Relaxed structures: R-3 Pd20Te7(11-20) on Im-3m W(110)

1 cell of Pd20Te7(11-20) on 11 of W(110), with [1-10-1] along [1-12]; the film is strained by +1.9% and −1.4% in the plane and −0.2% along its normal. The learned potential PET-MAD placed the film on the substrate, for up to three pairs of terminations. DFT then relaxed up to 6 Å on each side of the interface, with the rest of the substrate held and the rest of the film rigid, and the same atoms of each slab alone.

The interface (40 Pd, 14 Te and 66 W atoms), relaxed in r2SCAN+rVV10:
120
Lattice="0 7.7376 0 -10.0307 -2.5792 0 0 0 38.4" pbc="T T F"
W -9.118 -1.287 7.172
W -6.382 -1.287 7.172
W -7.294 1.292 7.172
W -4.559 1.292 7.172
W -1.823 1.292 7.172
W -8.206 3.872 7.172
W -5.47 3.872 7.172
W -2.735 3.871 7.172
W 0.001 3.871 7.172
W -3.647 6.451 7.172
W -0.911 6.451 7.172
W -10.03 -2.578 9.323
W -8.206 0.001 9.323
W -5.47 0.001 9.323
W -2.734 0.001 9.323
W -9.118 2.58 9.323
W -6.382 2.58 9.323
W -3.646 2.58 9.323
W -0.911 2.58 9.323
W -7.294 5.16 9.323
W -4.558 5.16 9.323
W -1.823 5.16 9.323
W -9.119 -1.29 11.551
W -6.383 -1.29 11.551
W -7.295 1.29 11.551
W -4.559 1.29 11.551
W -1.824 1.29 11.551
W -8.207 3.869 11.551
W -5.471 3.869 11.551
W -2.736 3.869 11.551
W 0 3.869 11.551
W -3.647 6.448 11.551
W -0.912 6.448 11.551
W -8.203 -0.009 13.777
W -5.469 -0.012 13.783
W -2.735 -0.01 13.78
W -9.116 2.57 13.782
W -6.378 2.568 13.79
W -3.648 2.565 13.781
W -0.907 2.567 13.779
W -10.027 5.148 13.779
W -7.289 5.147 13.785
W -4.557 5.146 13.782
W -1.822 5.144 13.777
W -9.109 -1.306 16.005
W -6.376 -1.306 16.012
W -10.026 1.264 16.007
W -7.28 1.286 16.025
W -4.549 1.254 16.042
W -1.822 1.262 16.019
W -5.47 3.833 16.033
W -2.733 3.835 16.009
W -8.2 3.855 16.021
W -3.636 6.414 16.011
W -0.911 6.418 16.015
W -2.7 -0.066 18.25
W -8.174 0.01 18.206
W -5.447 -0.043 18.212
W -3.604 2.518 18.248
W -0.888 2.521 18.233
W -9.152 2.55 18.207
W -6.396 2.558 18.241
W -10.019 5.128 18.176
W -4.517 5.122 18.202
W -1.834 5.055 18.22
W -7.294 5.187 18.241
Pd -1.057 6.507 20.237
Pd -9.087 -1.365 20.313
Pd -4.782 1.508 20.335
Pd -1.971 1.429 20.429
Pd -8.241 3.641 20.406
Pd -0.268 3.864 20.441
Pd -3.197 4.011 20.444
Pd -3.788 6.75 20.538
Te -5.791 5.078 20.641
Te -7.504 1.067 20.767
Pd -6.015 2.978 22.149
Te -0.068 7.585 22.339
Pd -7.376 5.628 22.627
Te -1.859 3.594 22.71
Pd -9.405 -0.08 22.877
Pd -8.892 2.703 23.122
Te -4.12 -0.164 23.228
Pd -4.215 4.842 23.194
Pd -6.667 0.596 23.362
Pd -1.869 1.214 23.81
Pd -1.803 6.072 23.775
Te -6.682 3.726 24.519
Pd -4.496 2.235 24.569
Pd -9.081 5.108 24.735
Pd -0.513 3.895 25.129
Pd -5.813 6.192 25.096
Te -8.318 -0.133 25.326
Pd -3.403 0.052 25.995
Pd -3.302 4.993 25.958
Te -0.807 6.405 26.207
Pd -8.371 2.857 26.41
Pd -6.173 0.847 26.638
Pd -0.712 1.376 26.575
Te -2.961 2.584 26.823
Pd -5.694 3.712 26.913
Pd -8.015 5.608 27.169
Pd -8.837 0.424 27.809
Te -4.965 6.318 27.833
Pd -1.138 4.39 27.888
Pd -2.019 7.123 28.308
Pd -4.157 1.181 28.632
Te -7.182 2.38 28.858
Pd -9.4 3.766 28.993
Pd -3.752 4.129 28.963
Pd -1.504 2.099 29.44
Pd -6.566 4.895 29.445
Pd -6.533 -0.058 29.621
Te -8.947 -1.449 29.796
Pd -9.312 1.233 30.284
Pd -3.911 6.557 30.311
Te -1.661 4.911 30.484
Pd -5.34 2.666 30.617
Pd -1.116 -0.278 30.811
Te -3.306 1.169 31.269

The strained slab of R-3 Pd20Te7(11-20) alone (40 Pd and 14 Te atoms), relaxed in r2SCAN+rVV10:
54
Lattice="0 7.7376 0 -10.0307 -2.5792 0 0 0 25.6" pbc="T T F"
Te -5.919 4.873 7.256
Pd -8.328 -1.338 7.562
Pd -1.097 2.036 7.836
Pd -3.464 4.044 7.843
Pd -8.265 3.705 7.897
Pd -5.619 -0.378 8.111
Te -7.973 1.127 8.135
Pd -0.584 4.741 8.317
Pd -2.794 6.612 8.346
Te -0.352 7.468 8.76
Pd -3.598 1.465 8.933
Pd -5.923 2.75 8.967
Pd -6.983 5.44 9.768
Pd -9.35 -0.355 10.014
Te -2.036 3.339 9.962
Te -4.195 -0.499 10.516
Pd -8.806 2.413 10.495
Pd -4.304 4.594 10.454
Pd -6.658 0.514 10.57
Pd -1.66 5.861 10.867
Pd -1.669 0.895 10.963
Te -6.665 3.515 11.517
Pd -9.176 4.937 11.609
Pd -4.503 2.027 11.701
Pd -0.549 3.638 12.273
Pd -5.902 5.98 12.34
Te -8.318 -0.33 12.41
Pd -3.302 4.797 13.042
Pd -3.403 -0.144 13.079
Te -0.807 6.209 13.29
Pd -8.371 2.66 13.493
Pd -6.173 0.651 13.722
Pd -0.712 1.179 13.658
Te -2.961 2.388 13.906
Pd -5.693 3.515 13.996
Pd -8.015 5.411 14.252
Pd -8.837 0.227 14.892
Te -4.965 6.121 14.916
Pd -1.138 4.193 14.972
Pd -2.019 6.926 15.391
Pd -4.157 0.984 15.716
Te -7.182 2.183 15.941
Pd -3.752 3.932 16.046
Pd -9.4 3.569 16.076
Pd -1.504 1.902 16.523
Pd -6.566 4.699 16.528
Pd -6.533 -0.254 16.704
Te -8.947 -1.646 16.88
Pd -9.312 1.036 17.367
Pd -3.911 6.36 17.395
Te -1.661 4.715 17.568
Pd -5.34 2.469 17.7
Pd -1.116 7.263 17.894
Te -3.306 0.972 18.353

The interface (40 Pd, 14 Te and 66 W atoms), relaxed in r2SCAN+rVV10:
120
Lattice="0 7.7376 0 -10.0307 -2.5792 0 0 0 38.4" pbc="T T F"
W -9.118 -1.287 7.271
W -6.382 -1.287 7.271
W -7.294 1.292 7.271
W -4.559 1.292 7.271
W -1.823 1.292 7.271
W -8.206 3.872 7.271
W -5.47 3.872 7.271
W -2.735 3.871 7.271
W 0.001 3.871 7.271
W -3.647 6.451 7.271
W -0.911 6.451 7.271
W -10.03 -2.578 9.422
W -8.206 0.001 9.422
W -5.47 0.001 9.422
W -2.734 0.001 9.422
W -9.118 2.58 9.422
W -6.382 2.58 9.422
W -3.646 2.58 9.422
W -0.911 2.58 9.422
W -7.294 5.16 9.422
W -4.558 5.16 9.422
W -1.823 5.16 9.422
W -9.119 -1.29 11.65
W -6.383 -1.29 11.65
W -7.295 1.29 11.65
W -4.559 1.29 11.65
W -1.824 1.29 11.65
W -8.207 3.869 11.65
W -5.471 3.869 11.65
W -2.736 3.869 11.65
W 0 3.869 11.65
W -3.647 6.448 11.65
W -0.912 6.448 11.65
W -8.213 -0.001 13.879
W -5.477 -0.003 13.878
W -2.734 -0.002 13.881
W -9.123 2.579 13.885
W -6.386 2.578 13.884
W -3.651 2.572 13.88
W -0.913 2.579 13.877
W -7.299 5.153 13.88
W -4.561 5.151 13.878
W -1.829 5.158 13.876
W -0.005 7.732 13.881
W -9.138 -1.285 16.109
W -6.381 -1.297 16.092
W -7.302 1.296 16.128
W -4.568 1.272 16.122
W -1.828 1.29 16.128
W -5.481 3.84 16.117
W -8.215 3.872 16.135
W -2.735 3.862 16.107
W -0.019 3.885 16.112
W -3.646 6.442 16.099
W -0.907 6.461 16.14
W -8.268 0.029 18.242
W -5.511 -0.051 18.297
W -2.763 -0.007 18.329
W -3.656 2.557 18.311
W -4.504 5.098 18.294
W -7.292 5.2 18.251
W -1.853 5.195 18.323
W -0.012 0.029 18.394
W -6.401 2.547 18.366
W -9.156 2.564 18.353
W -0.941 2.576 18.353
Pd -4.537 1.196 20.373
Pd -2.432 3.73 20.427
Pd -8.093 3.937 20.408
Pd -7.272 -0.719 20.512
Pd -9.617 0.856 20.531
Pd -1.689 1.087 20.544
Pd -3.362 6.389 20.549
Pd -0.679 6.063 20.551
Te -5.602 5.017 20.765
Te -6.973 1.766 21.436
Te -9.456 -1.965 21.804
Pd -4.466 3.171 22.205
Pd -5.328 -0.742 22.636
Te -1.807 4.837 22.802
Pd -8.055 -0.08 23.028
Pd -9.138 2.573 23.033
Pd -0.953 2.392 23.227
Te -3.384 0.901 23.289
Pd -1.022 7.304 23.638
Pd -6.027 1.802 24.056
Pd -8.282 5.179 24.137
Te -5.706 4.669 24.271
Pd -3.345 3.277 24.64
Pd -3.422 6.193 24.648
Te -8.422 0.909 25.313
Pd -6.214 -0.673 25.451
Pd -0.792 4.851 25.456
Pd -2.096 1.043 25.922
Pd -7.508 3.249 25.914
Te -9.964 4.726 26.127
Pd -4.921 2.099 26.68
Pd -4.981 4.907 26.855
Te -2.503 3.595 27.025
Pd -10.015 0.088 27.226
Pd -7.851 5.703 27.348
Pd -2.365 6.255 27.354
Te -4.639 -0.287 27.723
Pd -7.301 0.796 27.707
Pd -9.691 2.811 28
Pd -0.5 0.294 28.533
Te -6.637 3.45 28.564
Pd -2.839 1.655 28.655
Pd -3.512 4.409 29.374
Pd -6.017 6.129 29.452
Te -8.686 -0.53 29.741
Pd -5.444 1.218 29.819
Pd -0.916 3.484 29.843
Pd -3.238 -0.691 30.035
Pd -8.205 1.959 30.189
Pd -8.373 4.666 30.194
Te -0.78 6.065 30.428
Pd -5.729 3.775 30.931
Pd -1.135 0.973 31.026
Te -3.39 2.358 31.163

The strained slab of R-3 Pd20Te7(11-20) alone (40 Pd and 14 Te atoms), relaxed in r2SCAN+rVV10:
54
Lattice="0 7.7376 0 -10.0307 -2.5792 0 0 0 24" pbc="T T F"
Te -4.877 5.754 6.552
Pd -2.455 4.332 6.71
Pd -7.202 -0.665 6.763
Te -7.516 1.98 7.222
Pd -0.078 6.131 7.435
Pd -9.905 0.807 7.48
Pd -5.059 1.095 7.662
Pd -7.312 4.504 7.879
Pd -2.832 6.843 7.853
Te -9.571 -1.732 7.987
Pd -2.236 1.903 8.23
Pd -4.62 3.75 8.325
Pd -5.479 -1.265 9.033
Te -1.61 4.607 9.097
Pd -7.804 0.113 9.24
Pd -8.811 2.704 9.708
Te -3.675 0.619 9.946
Pd -1 7.282 9.985
Pd -5.938 1.881 10.304
Pd -0.453 2.362 10.361
Pd -8.309 5.407 10.463
Te -5.794 4.504 10.637
Pd -3.317 3.133 10.821
Pd -3.382 5.941 10.973
Te -8.375 0.813 11.617
Pd -6.163 -0.659 11.749
Pd -0.807 4.822 11.777
Pd -2.111 1.014 12.242
Pd -7.523 3.22 12.235
Te -9.979 4.697 12.447
Pd -4.936 2.07 13
Pd -4.996 4.878 13.175
Te -2.518 3.566 13.346
Pd -10.03 0.059 13.547
Pd -7.866 5.674 13.669
Pd -2.38 6.226 13.674
Te -4.653 -0.316 14.043
Pd -7.316 0.767 14.028
Pd -9.706 2.782 14.32
Pd -0.515 0.265 14.854
Te -6.652 3.421 14.884
Pd -2.854 1.626 14.976
Pd -3.527 4.38 15.694
Pd -6.032 6.1 15.773
Te -8.701 -0.559 16.062
Pd -5.459 1.189 16.14
Pd -0.93 3.455 16.163
Pd -3.252 -0.72 16.355
Pd -8.22 1.93 16.51
Pd -8.388 4.637 16.514
Te -0.795 6.036 16.749
Pd -1.15 0.944 17.346
Pd -5.744 3.746 17.252
Te -3.405 2.329 17.484

The interface (40 Pd, 14 Te and 66 W atoms), relaxed in r2SCAN+rVV10:
120
Lattice="0 7.7376 0 -10.0307 -2.5792 0 0 0 38.4" pbc="T T F"
W -9.118 -1.287 7.312
W -6.382 -1.287 7.312
W -7.294 1.292 7.312
W -4.559 1.292 7.312
W -1.823 1.292 7.312
W -8.206 3.872 7.312
W -5.47 3.872 7.312
W -2.735 3.871 7.312
W 0.001 3.871 7.312
W -3.647 6.451 7.312
W -0.911 6.451 7.312
W -10.03 -2.578 9.463
W -8.206 0.001 9.463
W -5.47 0.001 9.463
W -2.734 0.001 9.463
W -9.118 2.58 9.463
W -6.382 2.58 9.463
W -3.646 2.58 9.463
W -0.911 2.58 9.463
W -7.294 5.16 9.463
W -4.558 5.16 9.463
W -1.823 5.16 9.463
W -9.119 -1.29 11.691
W -6.383 -1.29 11.691
W -7.295 1.29 11.691
W -4.559 1.29 11.691
W -1.824 1.29 11.691
W -8.207 3.869 11.691
W -5.471 3.869 11.691
W -2.736 3.869 11.691
W 0 3.869 11.691
W -3.647 6.448 11.691
W -0.912 6.448 11.691
W -8.212 0.004 13.921
W -5.472 0.003 13.919
W -2.74 0.003 13.922
W 0.001 0.004 13.927
W -9.122 2.581 13.925
W -6.387 2.582 13.923
W -3.646 2.579 13.925
W -0.914 2.576 13.928
W -7.298 5.161 13.922
W -4.559 5.156 13.918
W -1.821 5.162 13.92
W -6.393 -1.285 16.139
W -7.291 1.294 16.144
W -5.475 3.865 16.147
W -3.65 6.452 16.136
W -9.124 -1.285 16.165
W -4.563 1.287 16.178
W -1.82 1.305 16.178
W -8.212 3.88 16.186
W -2.733 3.857 16.162
W -0.007 3.882 16.163
W -0.914 6.456 16.16
W -8.209 0.009 18.297
W -2.734 -0.016 18.319
W -6.394 2.595 18.313
W -4.57 5.168 18.285
W -5.498 -0.037 18.401
W -0.023 0.024 18.383
W -9.14 2.583 18.359
W -3.633 2.572 18.424
W -0.895 2.607 18.448
W -1.856 5.135 18.352
W -7.278 5.192 18.414
Pd -5.345 3.99 20.441
Pd -3.636 6.367 20.415
Pd -8.9 -1.231 20.522
Pd -7.511 1.335 20.465
Pd -0.674 6.138 20.458
Pd -1.792 1.036 20.55
Pd -2.421 3.804 20.616
Te -4.673 1.247 20.703
Te -7.968 4 20.869
Te -9.969 0.937 21.623
Pd -6.256 -0.695 21.845
Pd -4.407 5.038 22.682
Pd -5.893 2.35 22.792
Te -1.07 7.198 22.784
Pd -3.609 0.131 22.852
Pd -9.445 -1.191 23.299
Pd -7.227 4.923 23.305
Te -3.034 3.084 23.597
Pd -0.255 3.918 24.215
Te -5.381 -0.978 24.486
Pd -2.417 5.735 24.515
Pd -7.537 0.407 24.555
Pd -1.913 0.906 24.913
Pd -9.673 4.06 24.985
Te -7.206 2.989 25.064
Pd -4.77 1.569 25.262
Pd -4.82 4.37 25.425
Te -9.746 -0.675 25.997
Pd -2.176 3.38 26.203
Pd -7.586 5.586 26.203
Pd -3.6 -0.502 26.684
Pd -8.918 1.791 26.69
Te -1.347 5.85 26.902
Pd -6.443 0.624 27.471
Pd -6.471 3.365 27.577
Pd -1.392 0.941 27.757
Te -3.836 2.029 27.816
Pd -9.258 4.237 28.042
Pd -3.717 4.72 28.05
Pd -8.79 -0.619 28.409
Te -5.979 5.935 28.392
Pd -0.961 3.962 28.663
Pd -4.468 0.182 29.494
Pd -2.117 6.619 29.548
Te -7.535 1.905 29.862
Pd -5.037 2.837 30.063
Pd -7.396 4.57 30.124
Pd -2.335 1.908 30.195
Te -0.008 0.445 30.331
Pd -6.936 -0.523 30.544
Pd -9.761 3.029 30.623
Pd -4.575 5.444 30.627
Pd -9.678 0.345 30.872
Te -2.163 4.385 31.112

The strained slab of R-3 Pd20Te7(11-20) alone (40 Pd and 14 Te atoms), relaxed in r2SCAN+rVV10:
54
Lattice="0 7.7376 0 -10.0307 -2.5792 0 0 0 25.6" pbc="T T F"
Te -4.766 0.475 7.313
Pd -6.899 1.974 7.746
Pd -2.693 6.818 7.925
Pd -4.052 2.84 8.13
Te -6.386 4.493 8.123
Pd -8.727 -2.088 8.314
Te -9.164 0.58 8.654
Pd -1.481 1.787 8.964
Pd -1.478 4.588 9.016
Pd -6.592 -0.274 9.207
Pd -4.266 5.277 9.549
Pd -8.699 3.056 9.553
Te -0.843 7.082 9.697
Pd -3.942 0.559 9.895
Pd -5.865 2.548 10.23
Pd -9.278 -1.201 10.749
Te -3.04 3.166 10.702
Pd -6.949 5.115 10.672
Pd -0.181 3.908 11.388
Pd -2.38 5.818 11.642
Te -5.096 -0.884 11.68
Pd -7.336 0.41 11.943
Pd -1.914 0.916 11.907
Pd -9.701 4.054 12.147
Te -7.247 3.065 12.323
Pd -4.709 1.64 12.565
Pd -4.776 4.423 12.602
Te -9.739 -0.657 13.206
Pd -2.169 3.398 13.412
Pd -7.579 5.604 13.412
Pd -3.593 -0.484 13.892
Pd -8.911 1.809 13.899
Te -1.34 5.868 14.11
Pd -6.436 0.642 14.679
Pd -6.464 3.383 14.785
Pd -1.385 0.959 14.966
Te -3.829 2.047 15.024
Pd -9.251 4.255 15.25
Pd -3.71 4.738 15.258
Pd -8.784 -0.601 15.618
Te -5.972 5.953 15.601
Pd -0.954 3.98 15.872
Pd -4.461 0.2 16.702
Pd -2.11 6.637 16.757
Te -7.528 1.923 17.071
Pd -5.03 2.856 17.272
Pd -7.389 4.588 17.332
Pd -2.328 1.926 17.404
Te -0.001 0.463 17.54
Pd -6.929 -0.505 17.752
Pd -9.754 3.047 17.832
Pd -4.568 5.462 17.836
Pd -9.671 0.363 18.08
Te -2.156 4.403 18.32
